Relaxed structures from a DFT study of interstitial O at the Σ5 (310)[001] symmetric tilt grain boundary in CsCl-type NiAl

They can include metastable forms and reference structures, such as a clean host or a free molecule. Learned potentials proposed many of the starting structures, and made any amorphous part.

A periodic cell (Al84Ni84O), relaxed in r2SCAN with the first 24 atoms held:
169
Lattice="8.5913 0 0 0 9.056 0 0 0 26.1439" pbc="T T T"
Ni 0 1.01 0
Ni 2.864 1.01 0
Ni 5.728 1.01 0
Al 1.432 5.395 0
Al 4.296 5.395 0
Al 7.159 5.395 0
Ni 0 7.196 1.179
Ni 2.864 7.196 1.179
Ni 5.728 7.196 1.179
Al 1.432 2.71 1.275
Al 4.296 2.71 1.275
Al 7.159 2.71 1.275
Al 1.432 0.002 1.853
Al 4.296 0.002 1.853
Al 7.159 0.002 1.853
Al 1.432 0.002 24.291
Al 4.296 0.002 24.291
Al 7.159 0.002 24.291
Al 1.432 2.71 24.869
Al 4.296 2.71 24.869
Al 7.159 2.71 24.869
Ni 0 7.196 24.965
Ni 2.864 7.196 24.965
Ni 5.728 7.196 24.965
Ni 0 4.571 1.998
Ni 2.864 4.571 1.999
Ni 5.727 4.571 2.001
Al 1.432 6.336 2.908
Al 4.296 6.336 2.908
Al 7.16 6.336 2.908
Ni 0 1.768 2.957
Ni 2.863 1.768 2.956
Ni 5.728 1.768 2.956
Ni 0.001 8.168 3.728
Ni 2.865 8.168 3.728
Ni 5.728 8.168 3.729
Al 1.433 3.622 3.838
Al 4.296 3.622 3.837
Al 7.161 3.622 3.837
Al 1.433 0.886 4.715
Al 4.297 0.887 4.714
Al 7.159 0.887 4.714
Ni 0.002 5.433 4.721
Ni 2.865 5.433 4.72
Ni 5.729 5.431 4.721
Ni 0.002 2.69 5.648
Ni 2.866 2.69 5.648
Ni 5.729 2.696 5.65
Al 1.433 7.257 5.573
Al 4.297 7.256 5.573
Al 7.161 7.256 5.573
Al 1.434 4.51 6.52
Al 4.295 4.513 6.523
Al 7.163 4.513 6.523
Ni 5.729 9.047 6.494
Ni 0 9.05 6.496
Ni 2.867 9.05 6.497
Al 1.434 1.784 7.445
Al 4.301 1.782 7.441
Al 7.158 1.782 7.441
Ni 0 6.345 7.381
Ni 2.867 6.345 7.381
Ni 5.729 6.338 7.375
Ni 2.871 3.586 8.336
Ni 5.73 3.593 8.333
Ni 8.588 3.586 8.336
Al 1.435 8.161 8.284
Al 4.299 8.157 8.288
Al 7.162 8.157 8.288
Al 1.435 5.39 9.164
Al 4.296 5.406 9.203
Al 7.164 5.406 9.203
Ni 2.873 0.891 9.269
Ni 5.73 0.883 9.28
Ni 8.587 0.891 9.268
Ni 5.731 7.249 10.025
Ni 0.019 7.262 10.041
Ni 2.853 7.262 10.042
Al 7.16 2.691 10.15
Al 1.435 2.701 10.158
Al 4.301 2.691 10.15
Al 1.435 0.004 11.093
Ni 2.892 4.457 11.085
Ni 5.731 4.468 11.056
Ni 8.57 4.458 11.084
Al 4.322 9.04 11.108
Al 7.139 9.04 11.108
Al 1.435 6.241 11.661
Al 4.331 6.355 11.78
Al 7.132 6.355 11.78
Ni 0.001 1.796 11.891
Ni 2.868 1.796 11.891
Ni 5.731 1.836 11.889
Al 1.436 3.579 13.073
Al 4.301 3.639 13.073
Al 7.162 3.64 13.073
O 1.436 7.308 13.076
Ni 5.732 8.143 13.072
Ni 3.228 8.205 13.07
Ni 8.236 8.206 13.071
Ni 0.003 1.794 14.256
Ni 2.869 1.794 14.256
Ni 5.733 1.834 14.258
Al 4.332 6.354 14.367
Al 7.133 6.354 14.366
Al 1.437 6.237 14.487
Al 4.323 9.038 15.036
Al 7.141 9.037 15.037
Al 1.436 0.001 15.052
Ni 2.893 4.455 15.062
Ni 5.732 4.466 15.091
Ni 8.569 4.455 15.062
Al 1.436 2.699 15.988
Al 4.302 2.689 15.996
Al 7.161 2.688 15.996
Ni 5.731 7.246 16.123
Ni 0.02 7.258 16.107
Ni 2.853 7.258 16.108
Ni 2.874 0.888 16.877
Ni 5.731 0.88 16.865
Ni 8.588 0.887 16.878
Al 4.297 5.404 16.943
Al 7.165 5.404 16.943
Al 1.435 5.387 16.983
Ni 2.873 3.584 17.81
Ni 5.731 3.591 17.814
Ni 8.588 3.584 17.81
Al 1.435 8.159 17.863
Al 4.3 8.154 17.858
Al 7.162 8.154 17.858
Al 1.435 1.783 18.7
Al 4.302 1.78 18.704
Al 7.159 1.78 18.704
Ni 0 6.343 18.766
Ni 2.869 6.343 18.766
Ni 5.73 6.335 18.772
Al 1.434 4.508 19.626
Al 4.296 4.511 19.622
Al 7.163 4.511 19.622
Ni 0.001 9.048 19.649
Ni 2.868 9.049 19.649
Ni 5.73 9.045 19.652
Ni 0.002 2.689 20.495
Ni 2.866 2.689 20.495
Ni 5.729 2.695 20.494
Al 1.434 7.255 20.572
Al 4.297 7.254 20.572
Al 7.161 7.254 20.572
Al 1.433 0.886 21.43
Al 4.298 0.886 21.431
Al 7.16 0.887 21.431
Ni 0.002 5.432 21.424
Ni 2.865 5.432 21.424
Ni 5.729 5.43 21.423
Al 1.433 3.621 22.306
Al 4.296 3.621 22.307
Al 7.161 3.621 22.307
Ni 0.001 8.168 22.416
Ni 2.864 8.168 22.416
Ni 5.729 8.167 22.415
Ni 0 1.768 23.187
Ni 2.864 1.768 23.187
Ni 5.727 1.769 23.187
Al 1.432 6.335 23.236
Al 4.296 6.336 23.236
Al 7.16 6.335 23.236
Ni 0 4.571 24.146
Ni 2.864 4.571 24.146
Ni 5.728 4.571 24.144

A periodic cell (Al84Ni84O), relaxed in r2SCAN with the first 24 atoms held:
169
Lattice="8.5913 0 0 0 9.056 0 0 0 26.1439" pbc="T T T"
Ni 0 1.01 0
Ni 2.864 1.01 0
Ni 5.728 1.01 0
Al 1.432 5.395 0
Al 4.296 5.395 0
Al 7.159 5.395 0
Ni 0 7.196 1.179
Ni 2.864 7.196 1.179
Ni 5.728 7.196 1.179
Al 1.432 2.71 1.275
Al 4.296 2.71 1.275
Al 7.159 2.71 1.275
Al 1.432 0.002 1.853
Al 4.296 0.002 1.853
Al 7.159 0.002 1.853
Al 1.432 0.002 24.291
Al 4.296 0.002 24.291
Al 7.159 0.002 24.291
Al 1.432 2.71 24.869
Al 4.296 2.71 24.869
Al 7.159 2.71 24.869
Ni 0 7.196 24.965
Ni 2.864 7.196 24.965
Ni 5.728 7.196 24.965
Ni 0 4.574 2.003
Ni 2.862 4.574 2
Ni 5.729 4.575 2
Al 1.43 6.345 2.91
Al 4.296 6.344 2.905
Al 7.162 6.345 2.91
Ni 0 1.774 2.966
Ni 2.865 1.77 2.963
Ni 5.726 1.77 2.963
Ni 0.001 8.183 3.745
Ni 2.866 8.176 3.731
Ni 5.728 8.176 3.731
Al 1.434 3.629 3.842
Al 4.297 3.628 3.837
Al 7.16 3.629 3.842
Al 1.439 0.9 4.729
Al 4.296 0.894 4.732
Al 7.154 0.899 4.729
Ni 0.002 5.452 4.73
Ni 2.867 5.451 4.709
Ni 5.727 5.452 4.709
Al 1.439 7.274 5.582
Al 4.297 7.274 5.581
Al 7.156 7.274 5.583
Ni 0.001 2.708 5.66
Ni 2.874 2.708 5.659
Ni 5.721 2.707 5.659
Ni 0.002 0.007 6.508
Ni 2.869 0 6.531
Ni 5.726 0 6.53
Al 1.44 4.539 6.516
Al 4.298 4.548 6.51
Al 7.155 4.539 6.516
Ni 0.002 6.359 7.378
Ni 2.873 6.374 7.388
Ni 5.723 6.374 7.388
Al 1.446 1.802 7.451
Al 4.298 1.794 7.467
Al 7.149 1.802 7.451
Ni 0.002 3.627 8.305
Ni 2.885 3.642 8.31
Ni 5.712 3.642 8.31
Al 1.434 8.176 8.327
Al 4.299 8.177 8.345
Al 7.163 8.175 8.327
Ni 0.002 0.921 9.236
Al 1.453 5.436 9.199
Al 7.144 5.436 9.199
Al 4.299 5.457 9.219
Ni 2.861 0.899 9.336
Ni 5.735 0.898 9.337
Ni 0.004 7.196 10.025
Al 4.299 2.742 10.127
Al 1.46 2.758 10.097
Al 7.138 2.758 10.098
Ni 2.858 7.293 10.126
Ni 5.741 7.294 10.127
Ni 0.004 4.529 11.028
Ni 2.88 4.512 11.065
Ni 5.718 4.513 11.066
Al 1.51 0.007 11.197
Al 7.087 0.009 11.197
Al 4.298 0.034 11.272
Al 1.429 6.35 11.821
Al 4.299 6.362 11.82
Al 7.17 6.35 11.821
Ni 2.873 1.928 11.868
Ni 5.722 1.928 11.869
Ni 0.005 2.187 11.876
O 0.003 0.31 12.134
Al 1.464 3.682 13.117
Al 4.3 3.654 13.095
Al 7.136 3.68 13.117
Ni 2.898 8.028 13.109
Ni 5.7 8.029 13.109
Ni 0.004 7.817 13.368
Ni 2.865 1.789 14.238
Ni 5.734 1.789 14.238
Ni 0.004 1.864 14.281
Al 1.479 6.266 14.393
Al 4.3 6.306 14.374
Al 7.122 6.266 14.393
Al 1.464 9.005 15
Al 4.3 9.005 14.973
Al 7.135 9.005 15.001
Ni 0.004 4.431 15.144
Ni 2.888 4.434 15.122
Ni 5.712 4.434 15.123
Al 4.3 2.648 15.994
Al 1.45 2.66 16.002
Al 7.149 2.661 16.002
Ni 0.004 7.234 16.054
Ni 2.89 7.233 16.1
Ni 5.709 7.232 16.101
Ni 0.004 0.851 16.833
Ni 2.877 0.837 16.856
Ni 5.721 0.837 16.856
Al 1.437 5.389 16.959
Al 4.299 5.385 16.963
Al 7.161 5.388 16.959
Ni 0.003 3.562 17.81
Ni 2.872 3.566 17.815
Ni 5.726 3.566 17.815
Al 1.429 8.125 17.835
Al 7.169 8.126 17.834
Al 4.299 8.126 17.859
Al 1.433 1.751 18.685
Al 4.298 1.752 18.694
Al 7.164 1.751 18.685
Ni 0.002 6.324 18.768
Ni 2.864 6.322 18.781
Ni 5.732 6.322 18.781
Al 1.432 4.494 19.622
Al 4.298 4.495 19.626
Al 7.163 4.494 19.622
Ni 0.002 9.023 19.642
Ni 2.857 9.025 19.64
Ni 5.738 9.026 19.639
Ni 0.002 2.672 20.479
Ni 2.864 2.673 20.481
Ni 5.731 2.673 20.481
Al 1.431 7.239 20.571
Al 4.298 7.243 20.574
Al 7.163 7.239 20.571
Al 1.431 0.875 21.424
Al 4.297 0.874 21.421
Al 7.162 0.875 21.424
Ni 0.001 5.419 21.43
Ni 2.864 5.42 21.427
Ni 5.73 5.42 21.427
Al 1.432 3.608 22.301
Al 4.296 3.608 22.3
Al 7.161 3.608 22.301
Ni 0.001 8.16 22.415
Ni 2.864 8.162 22.414
Ni 5.729 8.162 22.414
Ni 0 1.762 23.183
Ni 2.865 1.762 23.182
Ni 5.727 1.762 23.182
Al 1.432 6.33 23.238
Al 4.296 6.331 23.236
Al 7.16 6.33 23.237
Ni 0 4.567 24.144
Ni 2.864 4.567 24.138
Ni 5.728 4.566 24.138

A periodic cell (Al84Ni84O), relaxed in r2SCAN with the first 24 atoms held:
169
Lattice="8.5913 0 0 0 9.056 0 0 0 26.1439" pbc="T T T"
Ni 0 1.01 0
Ni 2.864 1.01 0
Ni 5.728 1.01 0
Al 1.432 5.395 0
Al 4.296 5.395 0
Al 7.159 5.395 0
Ni 0 7.196 1.179
Ni 2.864 7.196 1.179
Ni 5.728 7.196 1.179
Al 1.432 2.71 1.275
Al 4.296 2.71 1.275
Al 7.159 2.71 1.275
Al 1.432 0.002 1.853
Al 4.296 0.002 1.853
Al 7.159 0.002 1.853
Al 1.432 0.002 24.291
Al 4.296 0.002 24.291
Al 7.159 0.002 24.291
Al 1.432 2.71 24.869
Al 4.296 2.71 24.869
Al 7.159 2.71 24.869
Ni 0 7.196 24.965
Ni 2.864 7.196 24.965
Ni 5.728 7.196 24.965
Ni 0 4.571 2.003
Ni 2.864 4.571 2.003
Ni 5.728 4.571 2.004
Al 1.431 6.338 2.911
Al 4.296 6.339 2.909
Al 7.161 6.338 2.911
Ni 0 1.766 2.961
Ni 2.863 1.768 2.961
Ni 5.728 1.768 2.962
Ni 0.001 8.172 3.734
Ni 2.863 8.169 3.732
Ni 5.73 8.169 3.732
Al 1.431 3.621 3.844
Al 4.296 3.62 3.84
Al 7.162 3.621 3.844
Al 1.434 0.889 4.725
Al 4.296 0.888 4.722
Al 7.159 0.889 4.726
Ni 0.002 5.439 4.73
Ni 2.866 5.434 4.718
Ni 5.728 5.434 4.718
Al 1.437 7.26 5.582
Al 4.297 7.256 5.581
Al 7.158 7.26 5.582
Ni 0.002 2.692 5.667
Ni 2.868 2.696 5.658
Ni 5.727 2.696 5.659
Al 1.434 4.518 6.527
Al 4.297 4.519 6.526
Al 7.161 4.519 6.527
Ni 2.871 9.048 6.51
Ni 5.723 9.048 6.51
Ni 0.002 9.055 6.512
Ni 2.871 6.342 7.39
Ni 5.724 6.342 7.389
Ni 0.002 6.353 7.385
Al 1.443 1.783 7.457
Al 4.297 1.783 7.46
Al 7.153 1.783 7.458
Ni 0.002 3.589 8.335
Ni 2.871 3.605 8.332
Ni 5.724 3.606 8.333
Al 1.449 8.164 8.298
Al 4.298 8.153 8.315
Al 7.148 8.163 8.298
Al 1.433 5.409 9.207
Al 4.298 5.418 9.227
Al 7.163 5.409 9.206
Ni 0.002 0.886 9.284
Ni 2.881 0.88 9.312
Ni 5.714 0.879 9.312
Ni 0.004 7.259 10.001
Al 1.448 2.693 10.141
Al 7.148 2.693 10.141
Ni 2.866 7.272 10.09
Ni 5.731 7.273 10.09
Al 4.298 2.721 10.154
Ni 0.003 4.417 11.024
Ni 2.843 4.484 11.092
Ni 5.755 4.484 11.092
Al 1.451 9.048 11.134
Al 7.146 9.049 11.134
Al 4.298 9.038 11.19
Al 4.299 6.346 11.804
Al 1.415 6.369 11.77
Al 7.183 6.369 11.769
Ni 0.003 1.834 11.881
Ni 2.88 1.839 11.887
Ni 5.715 1.839 11.888
Al 1.435 3.589 13.072
Al 4.3 3.648 13.073
Al 7.163 3.588 13.072
O 0.001 6.539 13.074
Ni 2.886 8.053 13.072
Ni 5.711 8.054 13.073
Ni 0.002 8.642 13.074
Ni 0.004 1.834 14.264
Ni 2.882 1.84 14.259
Ni 5.717 1.84 14.26
Al 4.3 6.347 14.343
Al 1.415 6.369 14.376
Al 7.183 6.369 14.377
Al 1.452 9.049 15.013
Al 4.299 9.038 14.955
Al 7.146 9.05 15.013
Ni 0.003 4.416 15.121
Ni 2.843 4.485 15.053
Ni 5.757 4.484 15.053
Al 1.449 2.694 16.005
Al 4.3 2.722 15.992
Al 7.149 2.694 16.006
Ni 0.004 7.258 16.147
Ni 2.866 7.271 16.057
Ni 5.733 7.272 16.058
Ni 2.882 0.88 16.834
Ni 5.715 0.879 16.834
Ni 0.003 0.885 16.862
Al 1.433 5.408 16.939
Al 4.299 5.418 16.918
Al 7.164 5.409 16.939
Ni 0.003 3.589 17.812
Ni 2.872 3.606 17.814
Ni 5.724 3.606 17.814
Al 1.449 8.164 17.847
Al 4.298 8.153 17.83
Al 7.148 8.163 17.848
Al 1.443 1.783 18.688
Al 4.298 1.783 18.686
Al 7.153 1.783 18.688
Ni 2.871 6.341 18.756
Ni 5.724 6.341 18.756
Ni 0.002 6.352 18.76
Al 1.434 4.519 19.618
Al 4.298 4.52 19.62
Al 7.161 4.518 19.618
Ni 2.872 9.048 19.634
Ni 5.723 9.048 19.634
Ni 0.002 9.054 19.634
Ni 0.002 2.693 20.478
Ni 2.868 2.696 20.486
Ni 5.727 2.696 20.486
Al 1.437 7.26 20.563
Al 4.297 7.257 20.564
Al 7.158 7.26 20.563
Al 1.434 0.889 21.419
Al 4.297 0.888 21.422
Al 7.159 0.889 21.419
Ni 0.001 5.44 21.414
Ni 2.866 5.434 21.426
Ni 5.728 5.434 21.426
Al 1.431 3.622 22.3
Al 4.297 3.621 22.304
Al 7.162 3.622 22.3
Ni 0 8.172 22.411
Ni 2.864 8.17 22.412
Ni 5.729 8.169 22.412
Ni 0 1.768 23.181
Ni 2.863 1.77 23.182
Ni 5.729 1.769 23.181
Al 1.431 6.339 23.233
Al 4.296 6.339 23.235
Al 7.161 6.338 23.233
Ni 0.001 4.571 24.141
Ni 2.863 4.571 24.141
Ni 5.729 4.571 24.141

A periodic cell (Al84Ni84O), relaxed in r2SCAN with the first 24 atoms held:
169
Lattice="8.5913 0 0 0 9.056 0 0 0 26.1439" pbc="T T T"
Ni 0 1.01 0
Ni 2.864 1.01 0
Ni 5.728 1.01 0
Al 1.432 5.395 0
Al 4.296 5.395 0
Al 7.159 5.395 0
Ni 0 7.196 1.179
Ni 2.864 7.196 1.179
Ni 5.728 7.196 1.179
Al 1.432 2.71 1.275
Al 4.296 2.71 1.275
Al 7.159 2.71 1.275
Al 1.432 0.002 1.853
Al 4.296 0.002 1.853
Al 7.159 0.002 1.853
Al 1.432 0.002 24.291
Al 4.296 0.002 24.291
Al 7.159 0.002 24.291
Al 1.432 2.71 24.869
Al 4.296 2.71 24.869
Al 7.159 2.71 24.869
Ni 0 7.196 24.965
Ni 2.864 7.196 24.965
Ni 5.728 7.196 24.965
Ni 0.001 4.569 2.005
Ni 2.864 4.569 2.006
Ni 5.727 4.569 2.005
Al 1.432 6.338 2.906
Al 4.296 6.338 2.906
Al 7.16 6.337 2.906
Ni -0.001 1.767 2.965
Ni 2.863 1.766 2.963
Ni 5.728 1.767 2.963
Ni 0.001 8.172 3.727
Ni 2.864 8.171 3.727
Ni 5.729 8.171 3.727
Al 1.432 3.617 3.845
Al 4.296 3.616 3.845
Al 7.16 3.617 3.845
Al 1.432 0.887 4.728
Al 4.296 0.886 4.727
Al 7.16 0.887 4.728
Ni 0.001 5.438 4.714
Ni 2.865 5.436 4.713
Ni 5.729 5.436 4.712
Al 1.434 7.262 5.571
Al 4.297 7.264 5.569
Al 7.16 7.262 5.571
Ni 0.001 2.688 5.671
Ni 2.864 2.687 5.668
Ni 5.73 2.687 5.668
Al 1.434 4.519 6.517
Al 4.297 4.519 6.515
Al 7.16 4.519 6.517
Ni 0.001 9.042 6.516
Ni 2.863 9.046 6.516
Ni 5.731 9.046 6.517
Ni 0.002 6.354 7.364
Ni 2.87 6.354 7.363
Ni 5.725 6.354 7.363
Al 1.432 1.772 7.471
Al 4.297 1.772 7.463
Al 7.163 1.772 7.471
Ni 0.002 3.6 8.318
Ni 2.872 3.6 8.321
Ni 5.722 3.6 8.321
Al 1.435 8.153 8.315
Al 4.298 8.151 8.31
Al 7.161 8.153 8.316
Al 1.451 5.436 9.173
Al 4.298 5.431 9.188
Al 7.145 5.436 9.172
Ni 0.003 0.852 9.334
Ni 2.873 0.861 9.318
Ni 5.721 0.861 9.317
Al 1.442 2.695 10.126
Al 4.298 2.696 10.13
Al 7.154 2.694 10.125
Ni 0.004 7.265 10.08
Ni 2.875 7.276 10.087
Ni 5.722 7.276 10.087
Ni 0.001 4.557 10.872
Ni 2.871 4.473 11.023
Ni 5.727 4.473 11.023
Al 1.446 9.018 11.204
Al 4.298 9.037 11.204
Al 7.15 9.018 11.203
Ni 0.002 1.739 11.831
Al 1.441 6.338 11.789
Al 4.299 6.334 11.792
Al 7.156 6.339 11.789
Ni 5.722 1.85 11.88
Ni 2.875 1.85 11.88
O 0.004 3.269 13.081
Al 4.3 3.607 13.074
Al 1.692 3.803 13.073
Al 6.907 3.803 13.071
Ni 0.003 7.994 13.073
Ni 2.878 8.056 13.074
Ni 5.721 8.056 13.073
Ni 0.004 1.726 14.314
Ni 2.876 1.845 14.266
Ni 5.724 1.845 14.266
Al 1.443 6.336 14.358
Al 4.301 6.33 14.354
Al 7.157 6.336 14.359
Al 1.449 9.012 14.946
Al 4.3 9.034 14.945
Al 7.151 9.012 14.946
Ni 2.873 4.469 15.123
Ni 5.729 4.469 15.123
Ni 0.004 4.555 15.274
Al 1.442 2.69 16.019
Al 4.3 2.692 16.015
Al 7.157 2.69 16.02
Ni 0.005 7.259 16.07
Ni 2.877 7.271 16.062
Ni 5.723 7.271 16.062
Ni 0.004 0.848 16.814
Ni 2.876 0.858 16.83
Ni 5.723 0.857 16.831
Al 1.452 5.432 16.974
Al 4.299 5.426 16.959
Al 7.146 5.432 16.974
Ni 0.003 3.597 17.827
Ni 2.873 3.596 17.824
Ni 5.725 3.596 17.825
Al 4.299 8.148 17.837
Al 7.162 8.15 17.831
Al 1.436 8.15 17.831
Al 1.433 1.77 18.675
Al 4.298 1.77 18.683
Al 7.164 1.77 18.675
Ni 0.003 6.351 18.782
Ni 2.871 6.351 18.783
Ni 5.726 6.35 18.783
Al 1.435 4.516 19.628
Al 4.298 4.516 19.63
Al 7.161 4.516 19.628
Ni 0.003 9.041 19.63
Ni 2.864 9.044 19.63
Ni 5.732 9.044 19.63
Ni 0.002 2.687 20.474
Ni 2.864 2.687 20.477
Ni 5.731 2.686 20.477
Al 1.434 7.26 20.574
Al 4.298 7.262 20.576
Al 7.161 7.26 20.574
Al 1.433 0.885 21.417
Al 4.297 0.886 21.418
Al 7.161 0.886 21.417
Ni 0.002 5.436 21.43
Ni 2.866 5.434 21.432
Ni 5.729 5.434 21.431
Al 1.433 3.617 22.3
Al 4.297 3.615 22.3
Al 7.161 3.617 22.299
Ni 0.001 8.171 22.417
Ni 2.864 8.17 22.417
Ni 5.729 8.171 22.416
Ni 0 1.768 23.179
Ni 2.864 1.766 23.18
Ni 5.729 1.766 23.18
Al 1.432 6.337 23.238
Al 4.296 6.338 23.238
Al 7.16 6.337 23.238
Ni 0 4.569 24.139
Ni 2.865 4.569 24.14
Ni 5.727 4.569 24.139

A periodic cell (Al84Ni84O), relaxed in r2SCAN with the first 24 atoms held:
169
Lattice="8.5913 0 0 0 9.056 0 0 0 26.1439" pbc="T T T"
Ni 0 1.01 0
Ni 2.864 1.01 0
Ni 5.728 1.01 0
Al 1.432 5.395 0
Al 4.296 5.395 0
Al 7.159 5.395 0
Ni 0 7.196 1.179
Ni 2.864 7.196 1.179
Ni 5.728 7.196 1.179
Al 1.432 2.71 1.275
Al 4.296 2.71 1.275
Al 7.159 2.71 1.275
Al 1.432 0.002 1.853
Al 4.296 0.002 1.853
Al 7.159 0.002 1.853
Al 1.432 0.002 24.291
Al 4.296 0.002 24.291
Al 7.159 0.002 24.291
Al 1.432 2.71 24.869
Al 4.296 2.71 24.869
Al 7.159 2.71 24.869
Ni 0 7.196 24.965
Ni 2.864 7.196 24.965
Ni 5.728 7.196 24.965
Ni 0 4.569 2.007
Ni 2.864 4.569 2.007
Ni 5.728 4.569 2.008
Al 1.432 6.34 2.908
Al 4.296 6.34 2.91
Al 7.16 6.34 2.91
Ni 2.865 1.766 2.969
Ni 5.727 1.767 2.972
Ni 8.59 1.765 2.969
Ni 0 8.173 3.732
Ni 2.866 8.173 3.732
Ni 5.729 8.174 3.735
Al 1.433 3.618 3.85
Al 4.296 3.619 3.851
Al 7.161 3.619 3.851
Al 1.433 0.887 4.738
Al 4.296 0.887 4.742
Al 7.16 0.887 4.742
Ni 0.004 5.441 4.714
Ni 2.863 5.441 4.714
Ni 5.729 5.443 4.718
Al 1.433 7.267 5.58
Al 4.296 7.267 5.585
Al 7.162 7.267 5.585
Ni 0.005 2.69 5.682
Ni 2.862 2.69 5.682
Ni 5.729 2.694 5.676
Al 1.434 4.527 6.525
Al 4.293 4.532 6.521
Al 7.166 4.531 6.521
Ni 0.007 9.048 6.537
Ni 2.861 9.048 6.536
Ni 5.729 9.048 6.545
Ni 0.012 6.364 7.383
Ni 2.856 6.364 7.383
Ni 5.729 6.362 7.385
Al 1.434 1.775 7.496
Al 4.293 1.778 7.477
Al 7.166 1.779 7.477
Ni 0.006 3.616 8.33
Ni 2.862 3.615 8.33
Ni 5.729 3.625 8.311
Al 1.435 8.159 8.349
Al 4.281 8.155 8.342
Al 7.18 8.156 8.341
Al 1.435 5.44 9.206
Al 4.294 5.443 9.194
Al 7.166 5.443 9.194
Ni 5.73 0.859 9.318
Ni 0.003 0.869 9.374
Ni 2.865 0.869 9.374
Al 4.324 2.715 10.104
Al 7.137 2.715 10.103
Ni 5.732 7.279 10.078
Al 1.435 2.717 10.161
Ni 0.029 7.292 10.166
Ni 2.842 7.292 10.166
Ni 2.894 4.49 11.005
Ni 5.731 4.471 11.045
Ni 8.568 4.49 11.005
Al 4.317 9.05 11.225
Al 7.145 9.049 11.226
Al 1.435 0.046 11.257
Al 1.435 6.249 11.807
Al 4.342 6.298 11.78
Al 7.121 6.298 11.78
Ni 5.731 1.871 11.884
Ni 2.963 1.975 11.856
Ni 8.498 1.974 11.856
Al 1.436 3.616 13.073
Al 4.318 3.678 13.073
Al 7.145 3.678 13.074
Ni 3.079 7.804 13.072
Ni 8.384 7.803 13.073
Ni 5.731 8.061 13.072
O 1.436 8.997 13.072
Ni 5.731 1.871 14.263
Ni 2.963 1.974 14.292
Ni 8.499 1.974 14.292
Al 1.437 6.249 14.338
Al 4.342 6.299 14.367
Al 7.121 6.299 14.367
Al 1.435 0.046 14.888
Al 4.317 9.049 14.92
Al 7.145 9.049 14.92
Ni 2.895 4.489 15.141
Ni 5.731 4.471 15.102
Ni 8.568 4.49 15.142
Al 1.435 2.717 15.985
Al 4.325 2.715 16.043
Al 7.137 2.715 16.043
Ni 0.029 7.291 15.98
Ni 2.842 7.292 15.98
Ni 5.731 7.277 16.07
Ni 0.003 0.868 16.772
Ni 2.866 0.868 16.773
Ni 5.731 0.858 16.828
Al 1.435 5.44 16.94
Al 4.294 5.443 16.952
Al 7.167 5.443 16.953
Ni 0.007 3.616 17.816
Ni 2.863 3.616 17.816
Ni 5.73 3.625 17.835
Al 1.435 8.159 17.796
Al 4.281 8.155 17.804
Al 7.181 8.155 17.804
Al 1.434 1.775 18.649
Al 4.293 1.778 18.668
Al 7.167 1.779 18.668
Ni 0.012 6.363 18.764
Ni 2.856 6.364 18.763
Ni 5.73 6.362 18.762
Al 1.434 4.527 19.62
Al 4.293 4.532 19.624
Al 7.166 4.532 19.624
Ni 0.007 9.048 19.609
Ni 2.86 9.048 19.609
Ni 5.729 9.048 19.599
Ni 0.005 2.691 20.462
Ni 2.862 2.691 20.462
Ni 5.729 2.695 20.467
Al 1.433 7.268 20.565
Al 4.296 7.267 20.56
Al 7.162 7.267 20.56
Al 1.433 0.888 21.407
Al 4.297 0.888 21.402
Al 7.16 0.888 21.403
Ni 0.004 5.441 21.431
Ni 2.863 5.441 21.43
Ni 5.728 5.444 21.425
Al 1.433 3.618 22.294
Al 4.296 3.619 22.293
Al 7.161 3.619 22.293
Ni -0.001 8.174 22.412
Ni 2.866 8.174 22.412
Ni 5.728 8.175 22.409
Ni -0.001 1.767 23.173
Ni 2.865 1.767 23.174
Ni 5.727 1.768 23.171
Al 1.432 6.341 23.236
Al 4.296 6.341 23.234
Al 7.16 6.341 23.234
Ni 0 4.57 24.136
Ni 2.864 4.57 24.136
Ni 5.727 4.57 24.135
